Relaxed point defects in NbTaK2Te4 (P-6m2)

Each is one defect in a periodic cell, named by the atoms that it adds and removes. Nearby atoms may have rearranged, and its site needn't be the most stable one. Unless it was free, the lattice is the bulk crystal's, which may come from another functional.

One interstitial Te atom (K14Nb7Ta7Te29, charge -2), loosely relaxed in r2SCAN+rVV10:
57
Lattice="7.6648 6.6379 0 -1.9162 9.9568 0 0 0 17.413" pbc="T T T"
Te 0.024 2.264 1.503
Te 0.046 8.857 1.525
Te 5.787 5.538 1.624
Te 1.904 5.553 1.617
Te 3.878 8.94 1.628
Te 1.898 12.205 1.601
Te 5.844 12.167 1.593
K 3.906 12.677 4.129
K 3.474 6.91 4.169
Te -1.308 10.462 4.219
K 1.926 3.413 4.295
K -0.19 7.022 4.288
K 6.055 9.68 4.297
K 1.812 10.006 4.331
K 5.901 5.525 4.972
Te 3.8 4.388 7.032
Te 0.037 4.456 7.013
Te 1.93 7.766 7.034
Te 3.869 11.031 7.02
Te 5.755 7.802 7.091
Te 0.086 11.089 7.132
Te 5.833 14.331 7.115
Ta 1.926 3.331 8.809
Ta 0.057 6.614 8.801
Ta 3.837 6.64 8.768
Ta -1.868 9.971 8.787
Ta 1.97 9.955 8.815
Ta 5.789 9.988 8.779
Ta 3.848 13.248 8.767
Te 0.023 4.427 10.529
Te 3.871 4.436 10.492
Te 1.958 7.744 10.516
Te 5.772 7.757 10.493
Te 0.04 11.068 10.54
Te 3.881 11.078 10.509
Te 5.774 14.378 10.502
K 1.966 3.349 13.023
K 0.038 6.653 13.022
K 3.885 6.653 13.018
K 1.966 9.976 13.027
K 5.762 9.968 13.027
K 3.854 13.302 13.022
K 5.749 16.589 13.021
Te 0.03 2.241 15.485
Te 1.976 5.57 15.519
Te 0.036 8.882 15.499
Te 3.854 8.858 15.532
Te 1.954 12.2 15.534
Te 5.775 12.208 15.508
Te 5.748 5.542 15.56
Nb 0.026 0.03 17.236
Nb 1.935 3.367 17.235
Nb 0.05 6.662 17.224
Nb 5.777 9.997 17.216
Nb 3.853 6.679 17.307
Nb 1.95 9.988 17.255
Nb 3.87 13.284 17.286

One interstitial Te atom (K14Nb7Ta7Te29, charge -4), relaxed in r2SCAN+rVV10:
57
Lattice="7.6648 6.6379 0 -1.9162 9.9568 0 0 0 17.413" pbc="T T T"
Nb 0.468 4.13 0.011
Te 1.466 12.432 0.759
Te -0.339 1.962 1.61
Te 5.975 12.068 1.611
Te 5.775 5.337 1.675
Te 2.004 5.816 1.66
Te 3.659 8.922 1.744
Te 0.026 9.045 1.703
Te 1.419 12.571 3.701
K 0.649 3.969 3.81
K 0.223 0.237 4.337
K 3.918 6.215 4.301
K 0.064 6.936 4.301
K 5.432 9.792 4.351
K 4.335 13.253 4.352
K 1.963 9.67 4.505
Te 3.896 4.33 7.015
Te 0.03 4.372 6.96
Te 2.007 7.615 7.008
Te 5.784 7.663 6.971
Te 0.059 11.031 7.016
Te 3.885 11.028 6.999
Te 5.851 14.394 6.998
Ta 1.957 3.281 8.74
Ta 0.054 6.545 8.731
Ta -1.857 9.939 8.747
Ta 1.962 9.881 8.724
Ta 5.823 9.894 8.716
Ta 3.935 13.25 8.734
Ta 3.915 6.519 8.75
Te 1.985 7.647 10.442
Te 3.901 11.011 10.432
Te 3.902 4.309 10.499
Te 0.041 4.356 10.493
Te 5.782 7.702 10.47
Te 0.055 11.037 10.469
Te 5.858 14.356 10.467
K 1.948 9.864 12.876
K 3.882 6.511 12.992
K 0.152 6.595 13.05
K 7.649 6.661 12.998
K 4.095 13.24 12.982
K 5.745 9.95 13.056
K 1.921 3.277 13.184
Te 2.245 12.012 15.247
Te 3.767 8.763 15.401
Te -0.013 8.942 15.403
Te 5.738 5.415 15.514
Te -0.099 2.068 15.63
Te 6.061 12.071 15.633
Te 2.06 5.569 15.655
Nb 1.932 9.868 17.174
Nb 4.007 13.187 17.21
Nb 4 6.79 17.337
Nb 0.12 6.975 17.312
Nb 5.449 9.812 17.29
Nb 5.684 16.351 17.283

One interstitial Te atom (K14Nb7Ta7Te29, charge +1, atomic moments summing to 0.6 μB), relaxed in r2SCAN+rVV10:
57
Lattice="7.6648 6.6379 0 -1.9162 9.9568 0 0 0 17.413" pbc="T T T"
Nb 1.883 3.341 0
Nb 7.612 6.627 0.001
Nb -0.067 6.681 -0.001
Nb 3.766 6.698 -0.002
Nb 1.893 9.956 0
Nb 5.69 9.958 0.002
Nb 3.788 13.227 0
Te -0.043 2.212 1.722
Te 5.644 5.495 1.703
Te 1.851 5.588 1.713
Te -0.029 8.878 1.75
Te 1.872 12.147 1.746
Te 5.72 12.155 1.748
Te 3.788 8.874 1.783
K 1.931 3.479 4.131
K 7.453 6.539 4.122
K 3.788 6.591 4.303
K -0.063 6.696 4.282
K 5.84 9.897 4.35
K 3.851 13.242 4.276
K 1.876 10.009 4.512
Te 1.224 1.443 6.434
Te 3.848 4.182 6.914
Te 0.094 4.529 6.913
Te 1.89 7.524 6.929
Te 4.063 11.193 6.96
Te 5.775 14.557 6.954
Te 5.496 7.778 7.052
Ta -0.013 0.251 8.701
Ta 1.805 3.15 8.699
Ta 3.685 6.256 8.713
Ta -0.105 6.65 8.712
Ta 3.43 9.06 8.718
Ta 6.02 10.112 8.711
Te 1.004 10.479 8.672
Ta 3.969 13.389 8.709
Te 5.511 7.777 10.371
Te 3.85 4.175 10.499
Te 0.104 4.515 10.502
Te 1.892 7.528 10.503
Te 4.07 11.193 10.47
Te 5.779 14.559 10.462
Te 1.28 1.419 10.946
K 1.887 10.003 12.918
K 3.792 6.586 13.113
K -0.07 6.69 13.131
K 5.834 9.903 13.073
K 3.851 13.251 13.142
K 1.924 3.468 13.279
K 7.46 6.56 13.28
Te 3.79 8.875 15.632
Te -0.044 2.213 15.696
Te 5.65 5.496 15.709
Te 1.851 5.587 15.697
Te -0.031 8.878 15.663
Te 1.872 12.148 15.667
Te 5.719 12.152 15.667

One interstitial Te atom (K14Nb7Ta7Te29, charge -1, atomic moments summing to 0.7 μB), relaxed in r2SCAN+rVV10:
57
Lattice="7.6648 6.6379 0 -1.9162 9.9568 0 0 0 17.413" pbc="T T T"
Te -0.007 2.231 1.526
Te 0.024 8.833 1.543
Te 5.75 5.534 1.631
Te 1.872 5.565 1.609
Te 3.869 8.905 1.627
Te 1.888 12.187 1.62
Te 5.794 12.16 1.62
K 3.484 6.842 4.183
K 3.84 12.779 4.188
K 2.006 3.596 4.28
K -0.169 6.983 4.284
K 6.052 9.733 4.295
K 2.002 9.951 4.303
Te -1.047 10.652 4.284
K 6.086 5.675 4.895
Te 3.862 4.408 6.994
Te 0.035 4.457 6.997
Te 1.923 7.744 7.016
Te 3.876 11.028 7.014
Te 5.741 7.822 7.085
Te 0.052 11.068 7.135
Te 5.836 14.318 7.1
Ta 1.937 3.346 8.761
Ta 0.054 6.604 8.79
Ta 3.836 6.635 8.752
Ta -1.902 9.95 8.777
Ta 1.967 9.928 8.783
Ta 5.791 9.993 8.776
Ta 3.861 13.243 8.752
Te 0.041 4.416 10.514
Te 3.875 4.427 10.468
Te 1.951 7.735 10.505
Te 5.757 7.755 10.488
Te 0.033 11.07 10.497
Te 3.868 11.068 10.495
Te 5.773 14.365 10.497
K 1.957 3.325 13.027
K 0.018 6.636 13.03
K 3.858 6.636 13.025
K 1.943 9.966 13.025
K 5.76 9.964 13.028
K 3.832 13.291 13.025
K 5.745 16.589 13.02
Te 0.008 2.224 15.514
Te 1.938 5.547 15.534
Te 3.835 8.849 15.541
Te 0.017 8.867 15.516
Te 5.735 12.194 15.523
Te 5.732 5.53 15.564
Te 1.928 12.187 15.552
Nb 0.004 6.644 17.237
Nb 5.752 9.989 17.24
Nb 1.915 3.346 17.266
Nb 3.829 6.663 17.304
Nb -1.907 9.962 17.256
Nb 1.933 9.976 17.274
Nb 3.839 13.277 17.302

K in place of one Ta atom (K15Nb7Ta6Te28, charge -2), relaxed in r2SCAN+rVV10:
56
Lattice="7.6648 6.6379 0 -1.9162 9.9568 0 0 0 17.413" pbc="T T T"
Nb 1.901 3.318 0.001
Nb -0.013 6.664 0
Nb 3.846 6.653 0.001
Nb 7.659 6.653 0.001
Nb 1.889 9.957 0.001
Nb 5.762 9.961 0.001
Nb 3.821 13.32 0.001
Te 1.913 5.541 1.738
Te 3.828 8.866 1.741
Te 1.909 12.17 1.74
Te 5.728 12.184 1.737
Te 0 2.205 1.773
Te 5.755 5.565 1.776
Te -0.03 8.86 1.771
K 5.764 10.018 4.347
K 1.997 3.368 4.373
K -0.005 6.559 4.354
K 3.766 6.696 4.384
K 1.934 9.924 4.372
K 3.777 13.284 4.357
K 0.01 0.026 4.62
Te 0.051 4.287 6.933
Te 5.492 7.927 6.9
Te 3.84 11.07 6.882
Te 0.292 11.251 6.924
Te 5.76 14.077 6.867
Te 3.948 4.566 6.964
Te 1.748 7.76 6.964
Ta 2.072 3.515 8.708
Ta 0.021 6.406 8.707
Ta 3.632 6.731 8.707
K -1.909 9.941 8.707
Ta 2.101 9.959 8.707
Ta 5.656 10.129 8.707
Ta 3.805 13.127 8.707
Te 3.949 4.566 10.45
Te 1.747 7.76 10.449
Te 0.051 4.288 10.481
Te 5.492 7.927 10.514
Te 3.84 11.069 10.531
Te 0.292 11.25 10.49
Te 5.761 14.076 10.547
K 0.01 0.026 12.794
K 1.997 3.368 13.04
K 3.766 6.696 13.03
K 1.935 9.923 13.042
K -0.005 6.56 13.06
K 5.764 10.018 13.067
K 3.777 13.284 13.057
Te 0 2.205 15.641
Te 5.755 5.565 15.639
Te -0.03 8.86 15.643
Te 1.913 5.541 15.677
Te 3.828 8.866 15.673
Te 1.909 12.171 15.674
Te 5.728 12.184 15.677

K in place of one Ta atom (K15Nb7Ta6Te28, charge -1, atomic moments summing to 0.6 μB), relaxed in r2SCAN+rVV10:
56
Lattice="7.6648 6.6379 0 -1.9162 9.9568 0 0 0 17.413" pbc="T T T"
Nb 1.905 3.324 0.001
Nb -0.013 6.663 0
Nb 3.845 6.653 0
Nb 7.66 6.657 0.001
Nb 1.893 9.963 0
Nb 5.76 9.967 0.001
Nb 3.822 13.318 0.001
Te 1.911 5.545 1.735
Te 3.828 8.866 1.739
Te 1.909 12.175 1.739
Te 5.731 12.186 1.737
Te 0.004 2.213 1.765
Te 5.753 5.564 1.77
Te -0.026 8.859 1.764
K 0.003 6.566 4.337
K 1.925 9.928 4.337
K 5.775 10.009 4.317
K 3.782 13.292 4.329
K 1.995 3.377 4.353
K 3.76 6.691 4.353
K 0.005 0.012 4.581
Te 0.052 4.278 6.946
Te 5.492 7.916 6.884
Te 3.845 11.059 6.857
Te 0.274 11.248 6.914
Te 5.758 14.067 6.872
Te 3.958 4.565 6.985
Te 1.745 7.783 6.976
Ta 2.086 3.466 8.707
Ta -0.01 6.411 8.707
Ta 3.666 6.77 8.707
Ta 2.083 10.027 8.707
Ta 5.636 10.09 8.707
Ta 3.829 13.1 8.707
K 5.746 16.576 8.707
Te 3.958 4.565 10.429
Te 1.745 7.782 10.438
Te 0.052 4.279 10.468
Te 5.492 7.916 10.53
Te 0.274 11.248 10.5
Te 5.758 14.067 10.542
Te 3.845 11.059 10.557
K 0.005 0.011 12.833
K 1.995 3.377 13.061
K 0.003 6.566 13.078
K 3.761 6.691 13.061
K 1.924 9.928 13.077
K 5.774 10.009 13.097
K 3.782 13.292 13.085
Te 0.004 2.213 15.648
Te 5.753 5.564 15.643
Te 1.91 5.544 15.679
Te -0.026 8.859 15.65
Te 3.828 8.867 15.675
Te 1.909 12.176 15.675
Te 5.731 12.186 15.676

K in place of one Nb atom (K15Nb6Ta7Te28, charge -2), relaxed in r2SCAN+rVV10:
56
Lattice="7.6648 6.6379 0 -1.9162 9.9568 0 0 0 17.413" pbc="T T T"
K -0.002 0.022 0
Nb 1.953 3.436 0
Nb 0.069 6.495 0
Nb 3.672 6.629 0
Nb 2.099 9.874 0
Nb 5.727 10.174 0
Nb 3.678 13.108 0
Te 5.474 5.359 1.816
Te 1.905 5.521 1.813
Te 0.248 8.678 1.838
Te 3.99 8.834 1.753
Te 1.819 12.038 1.763
Te 5.695 12.3 1.782
Te -0.014 2.51 1.868
K 5.739 16.57 4.118
K 3.799 6.673 4.343
K 1.984 9.903 4.34
K 3.76 13.229 4.349
K 1.978 3.314 4.357
K -0.015 6.565 4.364
K 5.744 10.028 4.365
Te -0.005 11.034 6.946
Te 5.749 14.391 6.949
Te 0.02 4.412 6.984
Te 3.84 4.425 6.981
Te 1.921 7.731 6.98
Te 5.777 7.731 6.951
Te 3.837 11.056 6.986
Ta 1.928 3.276 8.707
Ta -0.015 6.635 8.707
Ta 3.858 6.638 8.707
Ta -1.91 9.942 8.707
Ta 1.9 9.945 8.707
Ta 5.761 9.929 8.707
Ta 3.848 13.279 8.707
Te 0.02 4.412 10.429
Te 3.84 4.425 10.433
Te 1.921 7.731 10.434
Te 3.837 11.056 10.427
Te 5.777 7.732 10.462
Te -0.005 11.034 10.467
Te 5.749 14.391 10.464
K -0.015 6.565 13.05
K 5.744 10.028 13.048
K 1.978 3.314 13.056
K 3.799 6.673 13.071
K 1.984 9.903 13.073
K 3.76 13.229 13.064
K 5.739 16.57 13.296
Te -0.014 2.51 15.545
Te 5.474 5.359 15.598
Te 1.905 5.521 15.6
Te 0.248 8.678 15.575
Te 5.695 12.301 15.632
Te 3.989 8.834 15.66
Te 1.819 12.039 15.651

K in place of one Nb atom (K15Nb6Ta7Te28, charge -1, atomic moments summing to 0.8 μB), relaxed in r2SCAN+rVV10:
56
Lattice="7.6648 6.6379 0 -1.9162 9.9568 0 0 0 17.413" pbc="T T T"
K 0.001 0.018 0
Nb 1.927 3.443 0
Nb 0.079 6.539 0
Nb 3.713 6.568 0
Nb 2.051 9.828 0
Nb 5.775 10.153 0
Nb 3.657 13.183 0
Te 3.991 8.816 1.738
Te 1.816 12.036 1.744
Te 5.492 5.364 1.848
Te 1.906 5.53 1.823
Te 5.684 12.304 1.763
Te -0.006 2.517 1.871
Te 0.242 8.685 1.862
K 5.741 16.585 4.156
K 1.978 3.311 4.387
K -0.023 6.565 4.391
K 3.804 6.674 4.379
K 1.99 9.91 4.372
K 5.734 10.024 4.385
K 3.763 13.216 4.376
Te 0.019 4.411 6.983
Te 3.839 4.423 6.983
Te 1.919 7.729 6.982
Te 5.772 7.736 6.959
Te 0.002 11.036 6.955
Te 3.837 11.056 6.989
Te 5.749 14.384 6.956
Ta 1.926 3.28 8.707
Ta -0.013 6.63 8.707
Ta 3.853 6.635 8.707
Ta -1.91 9.941 8.707
Ta 1.904 9.941 8.707
Ta 5.761 9.933 8.706
Ta 3.845 13.277 8.707
Te 0.018 4.411 10.43
Te 3.839 4.423 10.431
Te 1.919 7.729 10.432
Te 3.837 11.055 10.424
Te 5.772 7.736 10.454
Te 0.001 11.036 10.459
Te 5.749 14.384 10.457
K 1.978 3.311 13.027
K -0.023 6.565 13.023
K 3.804 6.674 13.034
K 1.99 9.91 13.041
K 5.733 10.023 13.028
K 3.763 13.216 13.037
K 5.742 16.585 13.257
Te -0.006 2.517 15.542
Te 5.492 5.364 15.565
Te 1.906 5.53 15.59
Te 0.242 8.685 15.552
Te 5.684 12.304 15.65
Te 3.991 8.816 15.675
Te 1.815 12.036 15.669

K in place of one Te atom (K15Nb7Ta7Te27, charge +1), relaxed in r2SCAN+rVV10:
56
Lattice="7.6648 6.6379 0 -1.9162 9.9568 0 0 0 17.413" pbc="T T T"
Nb 3.826 13.279 0.018
Te 1.889 5.479 1.723
Te 5.807 5.609 1.735
Te -0.057 8.926 1.724
Te 3.897 8.866 1.731
Te 5.785 12.079 1.734
Te 1.801 12.184 1.74
K -0.012 2.247 2.452
K 0.023 6.646 4.332
K 3.833 6.663 4.334
K 1.902 9.947 4.334
K 3.831 13.284 4.3
K 2.115 3.455 4.547
K 5.539 10.084 4.549
K 5.747 16.384 4.544
Te 0.009 4.435 6.961
Te 3.898 4.474 7.004
Te 1.927 7.76 6.959
Te 5.762 7.77 6.962
Te 0.001 11.083 6.962
Te 3.783 11.113 7.006
Te 5.76 14.337 7
Ta 1.934 3.339 8.691
Ta 0.027 6.636 8.704
Ta 3.844 6.675 8.707
Ta -1.909 9.955 8.691
Ta 1.897 9.957 8.706
Ta 5.741 9.976 8.693
Ta 3.846 13.289 8.743
Te 0.009 4.429 10.424
Te 3.84 4.461 10.443
Te 1.927 7.761 10.443
Te 5.77 7.769 10.427
Te -0.003 11.087 10.425
Te 3.823 11.064 10.445
Te 5.783 14.393 10.446
K 1.93 3.333 13.023
K 0.013 6.626 13.025
K 3.849 6.662 13.025
K 1.889 9.973 13.025
K 5.736 9.982 13.021
K 3.835 13.283 13.011
K 5.746 16.591 13.023
Te -0.014 2.225 15.564
Te 1.924 5.545 15.637
Te 5.746 5.508 15.638
Te -0.007 8.843 15.628
Te 3.801 8.862 15.625
Te 1.929 12.192 15.645
Te 5.734 12.189 15.639
Nb -0.006 0.066 17.286
Nb 1.865 3.3 17.295
Nb 5.76 9.934 17.285
Nb -0.008 6.644 17.403
Nb 3.859 6.656 17.397
Nb 1.892 9.98 17.405

K in place of one Te atom (K15Nb7Ta7Te27, charge -1), loosely relaxed in r2SCAN+rVV10:
56
Lattice="7.6648 6.6379 0 -1.9162 9.9568 0 0 0 17.413" pbc="T T T"
Te 1.873 5.398 1.696
Te 5.846 5.618 1.704
Te 0.027 8.911 1.747
Te 3.889 8.859 1.715
Te 5.769 12.115 1.743
Te 1.875 12.139 1.753
K -0.203 2.293 2.242
K 3.827 6.638 4.247
K 0.041 6.619 4.273
K 1.923 9.94 4.316
K 3.829 13.311 4.254
K 2.077 3.372 4.459
K -1.874 9.785 4.458
K 5.536 10.082 4.512
Te 5.759 7.747 6.949
Te 0.008 4.422 6.951
Te 3.874 4.453 6.985
Te 1.929 7.744 6.957
Te 0.007 11.061 6.969
Te 3.792 11.105 7.004
Te 5.763 14.342 6.983
Ta 1.925 3.322 8.693
Ta 0.021 6.623 8.704
Ta 3.843 6.654 8.706
Ta -1.913 9.948 8.695
Ta 1.906 9.948 8.714
Ta 5.744 9.955 8.692
Ta 3.841 13.29 8.735
Te 0.003 4.413 10.431
Te 3.827 4.442 10.446
Te 1.929 7.743 10.444
Te 5.762 7.752 10.439
Te -0.005 11.073 10.437
Te 3.836 11.066 10.448
Te 5.781 14.389 10.449
K 1.917 9.962 13.034
K 3.838 13.325 13.042
K 0.001 0.005 13.098
K 1.905 3.298 13.094
K 0.04 6.606 13.051
K 3.825 6.613 13.088
K 5.732 9.97 13.096
Te 0.054 8.814 15.583
Te 3.782 8.809 15.598
Te 1.985 12.17 15.593
Te 5.742 12.26 15.586
Te -0.054 2.229 15.654
Te 1.892 5.472 15.666
Te 5.767 5.554 15.66
Nb 5.615 10.061 17.239
Nb 1.967 3.157 17.301
Nb -1.748 9.969 17.29
Nb 3.815 6.637 17.394
Nb -0.031 6.666 17.391
Nb 1.926 9.967 17.374
Nb 3.85 13.27 17.405

Ta in place of one K atom (K13Nb7Ta8Te28, charge +2, atomic moments summing to 1.2 μB), loosely relaxed in r2SCAN+rVV10:
56
Lattice="7.6648 6.6379 0 -1.9162 9.9568 0 0 0 17.413" pbc="T T T"
Nb 1.927 3.314 0.034
Nb -0.022 6.637 0.044
Nb 3.818 6.664 0.038
Nb 1.908 9.984 0.031
Nb 5.736 9.956 0.036
Nb 3.841 13.265 0.036
Nb 7.655 6.642 0.063
Te 0.002 2.22 1.797
Te 1.905 5.526 1.784
Te 5.729 5.525 1.768
Te -0.006 8.857 1.79
Te 3.812 8.862 1.781
Te 1.916 12.175 1.783
Te 5.745 12.152 1.782
Ta 5.709 16.557 3.514
K 1.885 3.28 4.391
K 3.873 6.629 4.379
K -0.038 6.698 4.388
K 5.762 9.913 4.39
K 1.872 9.971 4.391
K 3.884 13.328 4.386
Te 3.823 4.41 6.945
Te 5.819 7.694 6.913
Te -0.047 11.025 6.922
Te 5.763 14.434 6.936
Te -0.003 4.454 6.96
Te 1.954 7.744 6.952
Te 3.84 11.08 6.951
Ta 1.905 3.281 8.665
Ta 3.881 6.622 8.665
Ta 0.009 6.67 8.685
Ta -1.911 9.931 8.702
Ta 5.756 9.912 8.657
Ta 1.898 9.96 8.662
Ta 3.844 13.316 8.671
Te 0.001 4.429 10.396
Te 3.827 4.418 10.408
Te 5.762 7.739 10.427
Te 1.955 7.752 10.404
Te 0.005 11.058 10.427
Te 3.842 11.069 10.383
Te 5.757 14.374 10.44
K 1.904 3.321 13.048
K 0.017 6.641 13.047
K 1.92 9.954 13.04
K 5.752 9.962 13.04
K 3.827 13.275 13.045
K 3.837 6.629 13.053
K -1.916 9.953 13.056
Te -0.006 2.207 15.707
Te 1.905 5.534 15.708
Te 5.738 5.533 15.708
Te -0.01 8.85 15.708
Te 3.822 8.857 15.695
Te 1.912 12.176 15.688
Te 5.75 12.161 15.693

Ta in place of one K atom (K13Nb7Ta8Te28, charge -2, atomic moments summing to 2.4 μB), relaxed in r2SCAN+rVV10:
56
Lattice="7.6648 6.6379 0 -1.9162 9.9568 0 0 0 17.413" pbc="T T T"
Nb 7.653 6.633 0.021
Te -0.026 2.266 1.747
Te 1.911 5.53 1.74
Te 5.702 5.511 1.721
Te 0.037 8.819 1.75
Te 5.748 12.142 1.742
Te 1.937 12.188 1.731
Te 3.801 8.865 1.753
Ta 7.654 6.631 3.348
K 1.849 3.202 4.373
K 3.959 6.64 4.375
K -0.065 6.741 4.378
K 5.781 9.82 4.382
K 1.763 9.987 4.372
K 3.933 13.38 4.378
Te 0.003 4.438 6.997
Te 3.832 4.407 6.994
Te 1.941 7.744 6.995
Te 5.79 7.722 7.011
Te -0.027 11.045 7.011
Te 3.837 11.064 6.982
Te 5.758 14.417 7.011
Ta 1.915 3.301 8.737
Ta 0.002 6.646 8.736
Ta 3.854 6.63 8.736
Ta 5.748 9.943 8.733
Ta 1.914 9.959 8.733
Ta 3.846 13.271 8.734
Ta -1.91 9.951 8.767
Te 0.005 4.43 10.465
Te 3.838 4.417 10.467
Te 1.934 7.746 10.465
Te 5.751 7.748 10.487
Te 0.016 11.066 10.49
Te 3.837 11.063 10.467
Te 5.755 14.371 10.488
K 1.906 3.32 13.069
K 0.014 6.648 13.064
K 3.835 6.628 13.064
K 1.905 9.952 13.064
K 5.76 9.953 13.061
K 3.833 13.281 13.066
K 5.746 16.589 13.063
Te -0.007 2.201 15.649
Te 1.91 5.533 15.641
Te 3.812 8.859 15.614
Te 1.923 12.186 15.627
Te 5.762 12.156 15.62
Te 5.742 5.54 15.652
Te -0.013 8.857 15.651
Nb 1.938 3.323 17.38
Nb -0.019 6.624 17.387
Nb 3.807 6.685 17.382
Nb 5.701 9.95 17.374
Nb 1.924 9.988 17.373
Nb 3.868 13.259 17.374

Ta in place of one K atom (K13Nb7Ta8Te28, charge -4), relaxed in r2SCAN+rVV10:
56
Lattice="7.6648 6.6379 0 -1.9162 9.9568 0 0 0 17.413" pbc="T T T"
Te 1.913 5.551 1.736
Te 1.938 12.192 1.738
Te 5.747 12.151 1.743
Te -0.01 2.2 1.792
Te 5.798 5.533 1.803
Te -0.079 8.883 1.805
Te 3.809 8.865 1.763
Ta 7.595 6.731 3.5
K 3.972 6.621 4.347
K -0.066 6.758 4.344
K 1.753 9.975 4.335
K 1.875 3.257 4.355
K 5.78 9.861 4.358
K 3.925 13.342 4.38
Te -0.006 4.444 6.975
Te 3.826 4.397 6.996
Te 1.936 7.732 6.985
Te 5.804 7.703 6.958
Te -0.041 11.025 6.967
Te 3.828 11.039 6.977
Te 5.758 14.415 6.971
Ta 1.879 3.278 8.725
Ta 3.869 6.629 8.725
Ta -0.021 6.65 8.733
Ta -1.91 9.939 8.747
Ta 1.885 9.948 8.732
Ta 5.77 9.921 8.716
Ta 3.88 13.267 8.724
Te 3.835 4.398 10.443
Te 3.839 11.043 10.449
Te -0.007 4.426 10.471
Te 1.929 7.732 10.459
Te 5.757 7.736 10.483
Te -0.002 11.057 10.492
Te 5.755 14.371 10.504
K 0.001 0.003 13.089
K 1.916 3.338 13.081
K 3.838 6.617 13.069
K 0.026 6.652 13.086
K 1.916 9.947 13.073
K 5.749 9.949 13.073
K 3.832 13.259 13.064
Te 0.008 2.225 15.642
Te 5.746 5.523 15.634
Te 3.818 8.852 15.629
Te 1.922 12.173 15.629
Te 5.768 12.156 15.61
Te 1.93 5.553 15.655
Te -0.012 8.858 15.651
Nb 1.939 3.323 17.383
Nb -0.038 6.646 17.387
Nb 3.868 6.668 17.403
Nb 7.635 6.654 17.377
Nb 1.903 9.989 17.388
Nb 5.731 9.953 17.385
Nb 3.867 13.263 17.366

Ta in place of one K atom (K13Nb7Ta8Te28, charge +1, atomic moments summing to 1.9 μB), loosely relaxed in r2SCAN+rVV10:
56
Lattice="7.6648 6.6379 0 -1.9162 9.9568 0 0 0 17.413" pbc="T T T"
Nb 1.935 3.325 0.015
Nb -0.018 6.64 0.029
Nb 7.657 6.648 0.042
Nb 3.811 6.674 0.016
Nb 1.914 9.989 0.011
Nb 5.737 9.965 0.019
Nb 3.843 13.264 0.019
Te 5.722 5.53 1.735
Te 0.007 2.237 1.778
Te 1.908 5.534 1.773
Te 0.007 8.862 1.773
Te 3.815 8.869 1.77
Te 1.919 12.179 1.773
Te 5.747 12.155 1.775
Ta 7.605 6.594 3.453
K 1.883 3.276 4.399
K 3.906 6.632 4.393
K -0.056 6.718 4.393
K 5.772 9.882 4.396
K 1.859 9.967 4.398
K 3.898 13.349 4.4
Te -0.051 11.021 6.946
Te 3.827 4.403 6.969
Te -0.003 4.454 6.969
Te 1.944 7.733 6.963
Te 5.812 7.702 6.959
Te 3.833 11.067 6.961
Te 5.759 14.421 6.97
Ta 1.896 3.281 8.679
Ta 3.865 6.623 8.686
Ta 0.004 6.666 8.699
Ta -1.906 9.93 8.729
Ta 1.893 9.943 8.678
Ta 5.76 9.927 8.675
Ta 3.854 13.285 8.691
Te 0.003 4.426 10.417
Te 3.829 4.411 10.416
Te 1.945 7.744 10.426
Te 5.76 7.739 10.443
Te 0.011 11.057 10.443
Te 3.831 11.056 10.403
Te 5.756 14.365 10.461
K 1.907 3.322 13.042
K 0.015 6.639 13.043
K 3.838 6.628 13.047
K 1.918 9.951 13.042
K 5.753 9.962 13.035
K 3.823 13.27 13.039
K 5.748 16.592 13.052
Te -0.002 2.216 15.689
Te 1.904 5.54 15.686
Te 5.737 5.536 15.69
Te -0.009 8.854 15.691
Te 3.827 8.866 15.672
Te 1.916 12.18 15.669
Te 5.752 12.165 15.675

Ta in place of one K atom (K13Nb7Ta8Te28, charge -1, atomic moments summing to 3.1 μB), relaxed in r2SCAN+rVV10:
56
Lattice="7.6648 6.6379 0 -1.9162 9.9568 0 0 0 17.413" pbc="T T T"
Nb 7.66 6.64 0.006
Te -0.011 2.25 1.73
Te 5.713 5.51 1.727
Te 0.023 8.824 1.728
Te 1.928 12.172 1.743
Te 5.738 12.153 1.745
Te 1.913 5.531 1.755
Te 3.813 8.858 1.75
Ta -1.916 9.955 3.37
K 1.856 3.207 4.396
K 3.954 6.64 4.397
K -0.06 6.733 4.398
K 5.783 9.835 4.397
K 1.781 9.979 4.392
K 3.92 13.369 4.398
Te 0.001 4.442 6.993
Te 3.83 4.411 6.991
Te 1.941 7.748 6.992
Te 5.796 7.723 7.006
Te -0.033 11.042 7.007
Te 3.837 11.066 6.978
Te 5.756 14.43 7.006
Ta 1.913 3.3 8.729
Ta 3.855 6.633 8.727
Ta -0.002 6.65 8.727
Ta 5.749 9.944 8.725
Ta 1.913 9.964 8.726
Ta 3.847 13.276 8.725
Ta -1.911 9.954 8.767
Te 0.004 4.433 10.454
Te 3.836 4.422 10.455
Te 1.933 7.748 10.454
Te 5.749 7.752 10.483
Te 0.016 11.068 10.485
Te 3.839 11.066 10.455
Te 5.754 14.373 10.483
K 1.907 3.323 13.046
K 0.012 6.641 13.044
K 3.83 6.628 13.046
K 1.917 9.946 13.046
K 5.758 9.961 13.047
K 3.822 13.28 13.047
K -1.916 9.955 13.055
Te 1.91 5.53 15.646
Te 3.821 8.851 15.633
Te 1.909 12.171 15.633
Te 5.749 12.165 15.631
Te -0.003 2.212 15.66
Te 5.738 5.535 15.658
Te -0.008 8.842 15.658
Nb 1.939 3.327 17.396
Nb -0.014 6.614 17.395
Nb 3.812 6.664 17.394
Nb 1.923 9.975 17.388
Nb 5.717 9.964 17.386
Nb 3.839 13.256 17.384
